Relaxed structures from a DFT study of Ni on Si's site in SiC (P63mc)

They can include metastable forms and reference structures, such as a clean host or a free molecule. Learned potentials proposed many of the starting structures, and made any amorphous part.

A periodic cell (C200NiSi199, net moment 2 μB), relaxed in HSE06:
400
Lattice="15.3638 0 0 -7.6819 13.3055 0 0 0 20.1123" pbc="T T T"
Si 6.145 0 -0.001
Si 9.218 0 -0.001
Si 7.682 2.661 -0.002
Si 6.146 5.322 -0.002
Si 9.217 5.322 -0.002
Si -4.61 7.983 -0.001
Si 4.609 7.983 -0.001
Si 7.682 7.984 -0.001
Si -6.146 10.645 -0.001
Si -3.073 10.644 -0.001
Si 0 10.644 -0.001
Si 3.072 10.644 -0.001
Si 6.145 10.645 -0.001
C 0 0 1.884
C 6.146 -0.001 1.885
C 9.218 -0.001 1.885
C 1.537 2.66 1.881
C 4.611 2.661 1.882
C 7.682 2.661 1.884
C 10.752 2.661 1.882
C 13.826 2.66 1.881
C 0 5.321 1.881
C 3.075 5.323 1.881
C 6.146 5.322 1.885
C 9.217 5.322 1.885
C 12.288 5.323 1.881
C -4.61 7.983 1.885
C -1.538 7.982 1.884
C 1.537 7.982 1.884
C 4.609 7.983 1.885
C 7.682 7.984 1.886
C -6.146 10.645 1.886
C -3.073 10.643 1.886
C 0 10.643 1.886
C 3.072 10.643 1.886
C 6.145 10.645 1.886
C -4.609 13.303 1.882
C 4.608 13.304 1.882
Si 0 1.774 2.511
Si 3.076 1.772 2.507
Si 6.146 1.773 2.513
Si 9.217 1.773 2.513
Si 12.287 1.772 2.507
Si -1.54 4.434 2.505
Si 1.54 4.434 2.505
Si 4.61 4.434 2.512
Si 7.682 4.435 2.513
Si 10.753 4.434 2.512
Si -3.074 7.095 2.512
Si 0 7.095 2.507
Si 3.074 7.095 2.512
Si 6.146 7.096 2.514
Si 9.217 7.096 2.514
Si -4.61 9.758 2.514
Si -1.537 9.756 2.514
Si 1.536 9.756 2.514
Si 4.609 9.758 2.514
Si 7.682 9.758 2.514
Si -6.146 12.42 2.513
Si -3.073 12.418 2.513
Si 0 12.417 2.514
Si 3.072 12.418 2.513
Si 6.145 12.42 2.513
C 0 1.778 4.402
C 3.08 1.772 4.394
C 6.147 1.772 4.404
C 9.216 1.772 4.404
C 12.284 1.772 4.394
C -1.543 4.436 4.393
C 1.542 4.435 4.394
C 4.611 4.434 4.405
C 7.682 4.434 4.406
C 10.753 4.434 4.405
C -3.075 7.095 4.405
C 0 7.095 4.401
C 3.074 7.095 4.405
C 6.146 7.097 4.406
C 9.217 7.097 4.406
C -4.61 9.758 4.406
C -1.537 9.753 4.407
C 1.536 9.753 4.407
C 4.61 9.758 4.406
C 7.682 9.759 4.406
C -6.146 12.421 4.406
C -3.072 12.417 4.406
C 0 12.415 4.406
C 3.072 12.417 4.406
C 6.146 12.421 4.406
Si 0 0.007 5.027
Si 3.073 0.003 5.025
Si 12.29 0.003 5.024
Si 1.541 2.664 5.017
Si 4.611 2.66 5.026
Si 7.682 2.66 5.027
Si 10.752 2.66 5.026
Si 13.822 2.664 5.016
Si 0 5.306 4.998
Si 3.075 5.322 5.025
Si 6.146 5.322 5.027
Si 9.217 5.322 5.027
Si 12.288 5.322 5.025
Si -1.538 7.978 5.025
Si 1.537 7.978 5.025
Si 4.61 7.984 5.027
Si 7.682 7.985 5.027
Si 10.753 7.984 5.027
Si -6.146 10.647 5.027
Si -3.073 10.643 5.026
Si 0 10.641 5.028
Si 3.073 10.643 5.026
Si 6.146 10.647 5.027
Si -1.536 13.304 5.027
Si 1.536 13.304 5.027
C 0 0.01 6.914
C 3.076 0.003 6.912
C 12.288 0.004 6.912
C 1.609 2.658 6.878
C 4.626 2.661 6.913
C 7.682 2.66 6.913
C 10.738 2.661 6.913
C 13.755 2.659 6.878
C 3.085 5.323 6.913
C 6.149 5.324 6.914
C 9.214 5.324 6.914
C 12.278 5.323 6.913
C -0.001 5.363 6.878
C -1.535 7.975 6.913
C 1.534 7.974 6.913
C 4.612 7.985 6.914
C 7.682 7.987 6.914
C 10.751 7.985 6.914
C -6.147 10.649 6.914
C -3.072 10.643 6.913
C 0 10.638 6.914
C 3.071 10.643 6.913
C 6.146 10.649 6.914
C -1.535 13.302 6.913
C 1.535 13.302 6.913
Si 1.532 0.898 7.549
Si 4.613 0.889 7.543
Si 7.682 0.886 7.542
Si 10.75 0.889 7.543
Si 13.831 0.898 7.549
Ni 0 3.519 7.545
Si 6.152 3.549 7.544
Si 9.211 3.55 7.544
Si 3.09 3.551 7.547
Si 12.273 3.552 7.547
Si 4.617 6.212 7.544
Si 7.682 6.212 7.543
Si 10.746 6.212 7.544
Si -3.077 8.867 7.546
Si 0 8.863 7.546
Si 3.077 8.867 7.546
Si 6.147 8.875 7.543
Si 9.216 8.875 7.543
Si -4.611 11.533 7.544
Si -1.535 11.529 7.543
Si 1.535 11.529 7.543
Si 4.611 11.533 7.544
Si 7.682 11.539 7.543
Si -1.558 6.191 7.558
Si 1.557 6.191 7.558
C 1.538 0.891 9.437
C 4.611 0.888 9.435
C 7.682 0.887 9.434
C 10.753 0.888 9.435
C 13.825 0.891 9.437
C 3.08 3.549 9.437
C 6.148 3.55 9.436
C 9.216 3.55 9.436
C 12.283 3.549 9.437
C -1.539 6.207 9.44
C 1.538 6.207 9.44
C 4.611 6.211 9.435
C 7.682 6.212 9.435
C 10.752 6.211 9.435
C -3.074 8.87 9.435
C 0 8.868 9.436
C 3.073 8.87 9.435
C 6.146 8.873 9.435
C 9.218 8.873 9.435
C -4.609 11.533 9.435
C -1.536 11.531 9.435
C 1.536 11.531 9.435
C 4.608 11.533 9.435
C 7.682 11.536 9.435
C 0 3.551 9.505
Si 0 0.006 10.057
Si 3.073 0.003 10.056
Si 6.146 0 10.056
Si 9.218 0 10.056
Si 12.29 0.003 10.056
Si -1.539 2.668 10.058
Si 1.538 2.668 10.058
Si 4.612 2.662 10.058
Si 7.682 2.661 10.057
Si 10.751 2.662 10.058
Si 0 5.319 10.064
Si 3.076 5.32 10.06
Si 6.147 5.323 10.057
Si 9.217 5.323 10.057
Si 12.287 5.32 10.06
Si -4.611 7.984 10.057
Si -1.538 7.982 10.058
Si 1.537 7.982 10.058
Si 4.61 7.984 10.057
Si 7.682 7.985 10.056
Si -6.146 10.648 10.056
Si -3.073 10.645 10.056
Si 0 10.643 10.056
Si 3.073 10.645 10.056
Si 6.146 10.648 10.056
C 0 0.002 11.943
C 3.074 0.001 11.942
C 6.146 0 11.942
C 9.218 0 11.942
C 12.29 0.001 11.942
C 1.542 2.66 11.95
C 4.611 2.661 11.944
C 7.682 2.661 11.943
C 10.752 2.661 11.944
C 13.821 2.66 11.95
C -3.074 5.323 11.945
C 3.074 5.323 11.945
C 6.146 5.323 11.943
C 9.217 5.323 11.943
C -4.61 7.984 11.943
C -1.537 7.984 11.944
C 1.537 7.984 11.944
C 4.609 7.984 11.943
C 7.682 7.985 11.942
C -6.146 10.646 11.942
C -3.073 10.645 11.942
C 0 10.644 11.942
C 3.073 10.645 11.942
C 6.145 10.646 11.942
C 0 5.33 11.953
Si 0 1.777 12.57
Si 3.075 1.774 12.574
Si 6.146 1.774 12.572
Si 9.217 1.774 12.572
Si 12.288 1.774 12.574
Si -1.537 4.436 12.573
Si 1.536 4.436 12.573
Si 4.61 4.435 12.572
Si 7.682 4.435 12.571
Si 10.753 4.435 12.572
Si -3.074 7.097 12.572
Si 0 7.099 12.576
Si 3.073 7.097 12.572
Si 6.146 7.097 12.571
Si 9.218 7.097 12.571
Si -4.61 9.759 12.571
Si -1.537 9.758 12.571
Si 1.537 9.758 12.571
Si 4.609 9.759 12.571
Si 7.682 9.759 12.571
Si -6.146 12.421 12.571
Si -3.073 12.419 12.571
Si 0 12.418 12.571
Si 3.072 12.419 12.571
Si 6.145 12.421 12.571
C 0 1.775 14.463
C 3.074 1.774 14.465
C 6.146 1.774 14.463
C 9.217 1.774 14.463
C 12.289 1.774 14.465
C -1.537 4.436 14.465
C 1.537 4.436 14.465
C 4.609 4.435 14.464
C 7.682 4.435 14.463
C 10.754 4.435 14.464
C -3.073 7.097 14.463
C 0 7.099 14.466
C 3.073 7.097 14.463
C 6.145 7.097 14.463
C 9.218 7.097 14.463
C -4.61 9.758 14.462
C -1.537 9.758 14.463
C 1.536 9.758 14.463
C 4.609 9.758 14.462
C 7.682 9.758 14.462
C -6.146 12.419 14.463
C -3.073 12.418 14.463
C 0 12.418 14.463
C 3.072 12.418 14.463
C 6.145 12.419 14.463
Si 0 0.001 15.083
Si 3.073 0 15.084
Si 6.145 0 15.084
Si 9.218 0 15.084
Si 12.29 0 15.084
Si -1.537 2.661 15.083
Si 1.537 2.661 15.083
Si 4.61 2.661 15.085
Si 7.682 2.661 15.084
Si 10.753 2.661 15.085
Si -3.073 5.323 15.084
Si 0 5.323 15.084
Si 3.073 5.323 15.084
Si 6.146 5.323 15.084
Si 9.218 5.323 15.084
Si -4.61 7.984 15.084
Si -1.537 7.984 15.085
Si 1.536 7.984 15.085
Si 4.609 7.984 15.084
Si 7.682 7.984 15.084
Si -6.146 10.645 15.083
Si -3.073 10.645 15.084
Si 0 10.645 15.084
Si 3.073 10.645 15.084
Si 6.145 10.645 15.083
C 0 0 16.969
C 3.073 0 16.97
C 6.145 0 16.97
C 9.218 0 16.97
C 12.29 0 16.97
C -1.537 2.661 16.969
C 1.536 2.661 16.969
C 4.61 2.661 16.97
C 7.682 2.661 16.97
C 10.754 2.661 16.97
C -3.074 5.323 16.97
C 0 5.323 16.97
C 3.073 5.323 16.97
C 6.146 5.323 16.97
C 9.218 5.323 16.97
C -4.61 7.984 16.97
C -1.537 7.984 16.971
C 1.537 7.984 16.971
C 4.609 7.984 16.97
C 7.682 7.984 16.97
C -6.146 10.645 16.97
C -3.073 10.644 16.97
C 0 10.644 16.97
C 3.072 10.644 16.97
C 6.145 10.645 16.97
Si 1.536 0.887 17.597
Si 4.609 0.887 17.598
Si 7.682 0.887 17.598
Si 10.754 0.887 17.598
Si 13.827 0.887 17.597
Si 0 3.548 17.597
Si 3.073 3.548 17.597
Si 6.146 3.549 17.598
Si 9.218 3.549 17.598
Si 12.29 3.548 17.597
Si -1.537 6.209 17.597
Si 1.536 6.209 17.597
Si 4.609 6.21 17.598
Si 7.682 6.21 17.598
Si 10.754 6.21 17.598
Si -3.074 8.871 17.598
Si 0 8.87 17.598
Si 3.073 8.871 17.598
Si 6.145 8.871 17.598
Si 9.218 8.871 17.598
Si -4.609 11.531 17.598
Si -1.537 11.531 17.598
Si 1.536 11.531 17.598
Si 4.609 11.531 17.598
Si 7.682 11.532 17.598
C 1.536 0.886 19.489
C 4.609 0.887 19.49
C 7.682 0.887 19.49
C 10.754 0.887 19.49
C 13.827 0.886 19.489
C 0 3.547 19.488
C 3.073 3.548 19.489
C 6.146 3.549 19.489
C 9.217 3.549 19.489
C 12.29 3.548 19.489
C -1.537 6.209 19.489
C 1.537 6.209 19.489
C 4.61 6.21 19.489
C 7.682 6.21 19.49
C 10.753 6.21 19.489
C -3.073 8.87 19.49
C 0 8.87 19.49
C 3.073 8.87 19.49
C 6.145 8.871 19.49
C 9.218 8.871 19.49
C -4.609 11.53 19.49
C -1.537 11.531 19.49
C 1.536 11.531 19.49
C 4.609 11.53 19.49
C 7.682 11.531 19.49
Si 0 0 20.11
Si 3.073 -0.001 20.109
Si 12.291 -0.001 20.109
Si -1.537 2.66 20.108
Si 1.536 2.66 20.108
Si 4.61 2.661 20.109
Si 10.753 2.661 20.109
Si 0 5.321 20.107
Si 3.074 5.322 20.108
Si 12.289 5.322 20.108
Si -1.537 7.983 20.11
Si 1.537 7.983 20.11

A periodic cell (C200NiSi199, charge -1, net moment 3 μB), relaxed in HSE06:
400
Lattice="15.3638 0 0 -7.6819 13.3055 0 0 0 20.1123" pbc="T T T"
Si 0 0 0
Si 3.072 0 -0.001
Si 6.145 0 -0.001
Si 9.218 0 -0.001
Si 12.291 0 -0.001
Si -1.536 2.662 0
Si 1.536 2.662 0
Si 4.609 2.662 -0.001
Si 7.682 2.662 -0.001
Si 10.754 2.662 -0.001
Si -3.073 5.322 0
Si 0 5.322 0
Si 3.072 5.322 0
Si 6.145 5.323 0
Si 9.218 5.323 0
Si -4.609 7.983 0
Si -1.537 7.984 -0.001
Si 1.537 7.984 -0.001
Si 4.609 7.983 0
Si 7.682 7.984 0
Si -6.146 10.645 0
Si -3.073 10.644 -0.001
Si 0 10.644 -0.001
Si 3.073 10.644 0
Si 6.145 10.645 0
C 0 0 1.884
C 6.145 0 1.884
C 9.218 0 1.884
C -1.537 2.661 1.883
C 1.537 2.661 1.883
C 4.611 2.662 1.881
C 7.682 2.662 1.884
C 10.753 2.662 1.881
C -3.073 5.323 1.884
C 0 5.323 1.883
C 3.073 5.323 1.884
C 6.145 5.323 1.885
C 9.218 5.323 1.885
C -4.61 7.984 1.885
C -1.538 7.985 1.881
C 1.538 7.985 1.881
C 4.609 7.984 1.885
C 7.682 7.984 1.885
C -6.146 10.645 1.885
C -3.073 10.645 1.884
C 0 10.645 1.884
C 3.073 10.645 1.884
C 6.145 10.645 1.885
C -4.609 13.304 1.881
C 4.609 13.304 1.881
Si 0 1.775 2.519
Si 3.074 1.773 2.512
Si 6.145 1.775 2.514
Si 9.218 1.775 2.514
Si 12.289 1.773 2.512
Si -1.536 4.435 2.519
Si 1.535 4.435 2.519
Si 4.608 4.435 2.516
Si 7.682 4.435 2.515
Si 10.756 4.435 2.516
Si -3.072 7.096 2.516
Si 0 7.099 2.512
Si 3.072 7.096 2.516
Si 6.145 7.096 2.516
Si 9.218 7.096 2.516
Si -4.609 9.758 2.515
Si -1.537 9.757 2.514
Si 1.536 9.757 2.514
Si 4.609 9.758 2.515
Si 7.682 9.758 2.516
Si -6.146 12.42 2.516
Si -3.073 12.419 2.514
Si 0 12.419 2.514
Si 3.073 12.419 2.514
Si 6.146 12.42 2.516
C 0 1.774 4.404
C 3.079 1.77 4.393
C 6.147 1.774 4.404
C 9.217 1.774 4.404
C 12.284 1.771 4.393
C -1.537 4.435 4.404
C 1.536 4.435 4.404
C 4.609 4.435 4.406
C 7.682 4.436 4.406
C 10.755 4.435 4.406
C -3.073 7.097 4.406
C 0 7.104 4.393
C 3.072 7.097 4.406
C 6.145 7.097 4.406
C 9.218 7.097 4.406
C -4.61 9.758 4.406
C -1.537 9.759 4.404
C 1.537 9.759 4.404
C 4.609 9.758 4.406
C 7.682 9.758 4.406
C -6.146 12.419 4.406
C -3.072 12.418 4.404
C 0 12.419 4.405
C 3.072 12.418 4.404
C 6.145 12.419 4.406
Si 0 0.006 5.032
Si 3.073 0.003 5.029
Si 6.145 0 5.027
Si 9.218 0 5.027
Si 12.29 0.003 5.029
Si 1.539 2.66 5.037
Si 4.607 2.66 5.029
Si 7.682 2.661 5.028
Si 10.756 2.66 5.029
Si 13.824 2.66 5.037
Si -3.068 5.32 5.032
Si 0 5.326 5.037
Si 3.068 5.32 5.032
Si 6.144 5.321 5.029
Si 9.22 5.321 5.029
Si -4.608 7.983 5.029
Si -1.534 7.983 5.029
Si 1.534 7.983 5.029
Si 4.607 7.983 5.029
Si 7.682 7.984 5.028
Si -6.146 10.646 5.029
Si -3.072 10.645 5.028
Si 0 10.644 5.027
Si 3.072 10.645 5.028
Si 6.145 10.647 5.029
C 6.146 0 6.913
C 9.217 0 6.913
C 1.61 2.619 6.884
C 13.753 2.619 6.884
C 4.622 2.662 6.914
C 7.682 2.662 6.914
C 10.741 2.662 6.914
C -3.075 5.323 6.915
C 3.074 5.323 6.915
C 6.146 5.323 6.914
C 9.217 5.323 6.914
C 0 5.408 6.884
C -4.611 7.984 6.914
C -1.544 7.995 6.914
C 1.544 7.995 6.914
C 4.61 7.984 6.914
C 7.682 7.984 6.914
C -6.146 10.643 6.914
C -3.073 10.645 6.914
C 0 10.646 6.913
C 3.073 10.645 6.914
C 6.146 10.643 6.914
C -7.682 13.304 6.915
C -4.604 13.294 6.914
C 4.603 13.294 6.914
Si 1.538 0.896 7.539
Si 4.607 0.888 7.54
Si 7.682 0.887 7.541
Si 10.756 0.888 7.54
Si 13.825 0.896 7.539
Ni 0 3.548 7.538
Si 3.067 3.542 7.539
Si 6.147 3.548 7.542
Si 9.216 3.548 7.542
Si 12.297 3.542 7.539
Si -1.528 6.207 7.539
Si 1.528 6.207 7.539
Si 4.605 6.207 7.541
Si 7.682 6.209 7.542
Si 10.758 6.207 7.542
Si -3.073 8.872 7.542
Si 0 8.869 7.54
Si 3.073 8.872 7.542
Si 6.145 8.871 7.542
Si 9.218 8.871 7.542
Si -4.608 11.53 7.542
Si -1.537 11.532 7.541
Si 1.536 11.532 7.541
Si 4.608 11.53 7.542
Si 7.682 11.536 7.542
C 1.538 0.886 9.436
C 4.609 0.887 9.434
C 7.682 0.887 9.434
C 10.754 0.887 9.434
C 13.825 0.886 9.436
C 3.075 3.547 9.436
C 6.146 3.548 9.435
C 9.217 3.548 9.435
C 12.289 3.547 9.436
C -1.537 6.212 9.436
C 1.536 6.212 9.436
C 4.609 6.21 9.435
C 7.682 6.21 9.435
C 10.754 6.21 9.435
C -3.074 8.871 9.435
C 0 8.871 9.434
C 3.073 8.871 9.435
C 6.146 8.871 9.435
C 9.218 8.87 9.435
C -4.609 11.531 9.435
C -1.537 11.532 9.434
C 1.536 11.532 9.434
C 4.608 11.531 9.435
C 7.682 11.531 9.435
C 0 3.548 9.521
Si 0 0.006 10.051
Si 3.069 0.003 10.053
Si 6.144 0.001 10.053
Si 9.219 0.001 10.053
Si 12.294 0.003 10.053
Si -1.527 2.667 10.054
Si 1.526 2.667 10.054
Si 4.605 2.663 10.053
Si 7.682 2.662 10.054
Si 10.758 2.663 10.053
Si -3.068 5.32 10.051
Si 0 5.311 10.054
Si 3.068 5.32 10.051
Si 6.144 5.322 10.054
Si 9.219 5.322 10.054
Si -4.609 7.983 10.054
Si -1.536 7.98 10.053
Si 1.536 7.98 10.053
Si 4.608 7.983 10.054
Si 7.682 7.984 10.054
Si -6.146 10.646 10.054
Si -3.074 10.644 10.054
Si 0 10.643 10.053
Si 3.073 10.644 10.054
Si 6.146 10.646 10.054
C 0 0 11.942
C 3.074 -0.001 11.943
C 6.146 0 11.942
C 9.218 0 11.942
C 12.289 -0.001 11.943
C 4.61 2.66 11.943
C 7.682 2.661 11.942
C 10.753 2.66 11.943
C -3.073 5.322 11.942
C 3.072 5.322 11.942
C 6.145 5.322 11.942
C 9.218 5.322 11.942
C -4.609 7.984 11.942
C -1.537 7.985 11.943
C 1.536 7.985 11.943
C 4.609 7.984 11.942
C 7.682 7.984 11.942
C -6.146 10.645 11.942
C -3.073 10.645 11.942
C 0 10.645 11.942
C 3.072 10.645 11.942
C 6.145 10.645 11.942
C 1.544 2.657 11.953
C 13.819 2.657 11.953
C 0 5.332 11.953
Si 0 1.777 12.569
Si 3.073 1.774 12.573
Si 6.145 1.775 12.569
Si 9.218 1.775 12.569
Si 12.29 1.774 12.573
Si -1.534 4.434 12.569
Si 1.534 4.434 12.569
Si 4.607 4.435 12.568
Si 7.682 4.435 12.569
Si 10.756 4.435 12.568
Si -3.072 7.095 12.568
Si 0 7.097 12.573
Si 3.071 7.095 12.568
Si 6.145 7.096 12.569
Si 9.219 7.096 12.569
Si -4.609 9.758 12.569
Si -1.537 9.757 12.569
Si 1.536 9.757 12.569
Si 4.609 9.758 12.569
Si 7.682 9.758 12.569
Si -6.146 12.42 12.568
Si -3.073 12.419 12.569
Si 0 12.419 12.569
Si 3.073 12.419 12.569
Si 6.146 12.421 12.568
C 0 1.774 14.465
C 3.075 1.773 14.467
C 6.146 1.774 14.463
C 9.217 1.774 14.463
C 12.288 1.773 14.467
C -1.537 4.436 14.465
C 1.537 4.436 14.465
C 4.609 4.435 14.463
C 7.682 4.435 14.462
C 10.754 4.435 14.463
C -3.073 7.097 14.463
C 0 7.1 14.467
C 3.072 7.097 14.463
C 6.145 7.097 14.462
C 9.218 7.097 14.462
C -4.609 9.758 14.462
C -1.537 9.758 14.463
C 1.536 9.758 14.463
C 4.609 9.758 14.462
C 7.682 9.758 14.462
C -6.145 12.419 14.463
C -3.072 12.418 14.463
C 0 12.419 14.462
C 3.072 12.418 14.463
C 6.145 12.419 14.463
Si 0 0.001 15.083
Si 3.073 0 15.084
Si 6.145 0 15.083
Si 9.218 0 15.083
Si 12.29 0 15.084
Si -1.537 2.661 15.082
Si 1.537 2.661 15.082
Si 4.609 2.661 15.084
Si 7.682 2.661 15.083
Si 10.754 2.661 15.084
Si -3.072 5.322 15.083
Si 0 5.323 15.082
Si 3.072 5.322 15.083
Si 6.145 5.322 15.082
Si 9.218 5.322 15.082
Si -4.609 7.983 15.082
Si -1.537 7.984 15.084
Si 1.536 7.984 15.084
Si 4.608 7.983 15.082
Si 7.682 7.984 15.082
Si -6.146 10.645 15.082
Si -3.073 10.645 15.083
Si 0 10.645 15.083
Si 3.072 10.645 15.083
Si 6.145 10.645 15.082
C 0 0 16.97
C 3.073 -0.001 16.97
C 6.145 0 16.969
C 9.218 0 16.969
C 12.291 -0.001 16.97
C -1.537 2.661 16.97
C 1.536 2.661 16.97
C 4.61 2.662 16.97
C 7.682 2.661 16.969
C 10.754 2.662 16.97
C -3.073 5.323 16.97
C 0 5.323 16.97
C 3.073 5.323 16.97
C 6.146 5.323 16.969
C 9.218 5.323 16.969
C -4.61 7.984 16.969
C -1.537 7.984 16.97
C 1.537 7.984 16.97
C 4.609 7.984 16.969
C 7.682 7.984 16.969
C -6.146 10.644 16.969
C -3.073 10.645 16.969
C 0 10.645 16.969
C 3.073 10.645 16.969
C 6.145 10.644 16.969
Si 1.536 0.887 17.598
Si 4.609 0.887 17.598
Si 7.682 0.887 17.598
Si 10.755 0.887 17.598
Si 13.827 0.887 17.598
Si 0 3.548 17.598
Si 3.072 3.548 17.598
Si 6.146 3.549 17.598
Si 9.218 3.549 17.598
Si 12.291 3.548 17.598
Si -1.537 6.209 17.598
Si 1.536 6.209 17.598
Si 4.609 6.209 17.598
Si 7.682 6.21 17.598
Si 10.755 6.209 17.598
Si -3.073 8.871 17.598
Si 0 8.871 17.598
Si 3.073 8.871 17.598
Si 6.145 8.871 17.598
Si 9.218 8.871 17.598
Si -4.61 11.531 17.598
Si -1.537 11.532 17.598
Si 1.536 11.532 17.598
Si 4.609 11.531 17.598
Si 7.682 11.532 17.598
C 1.536 0.887 19.489
C 4.609 0.887 19.489
C 7.682 0.887 19.489
C 10.754 0.887 19.489
C 13.827 0.887 19.489
C 0 3.548 19.489
C 3.073 3.549 19.489
C 6.146 3.549 19.489
C 9.217 3.549 19.489
C 12.291 3.549 19.489
C -1.537 6.21 19.489
C 1.536 6.21 19.489
C 4.609 6.21 19.49
C 7.682 6.21 19.49
C 10.754 6.21 19.49
C -3.074 8.871 19.489
C 0 8.871 19.489
C 3.073 8.871 19.489
C 6.145 8.87 19.49
C 9.218 8.87 19.49
C -4.61 11.531 19.489
C -1.537 11.532 19.489
C 1.536 11.532 19.489
C 4.609 11.531 19.489
C 7.682 11.531 19.49
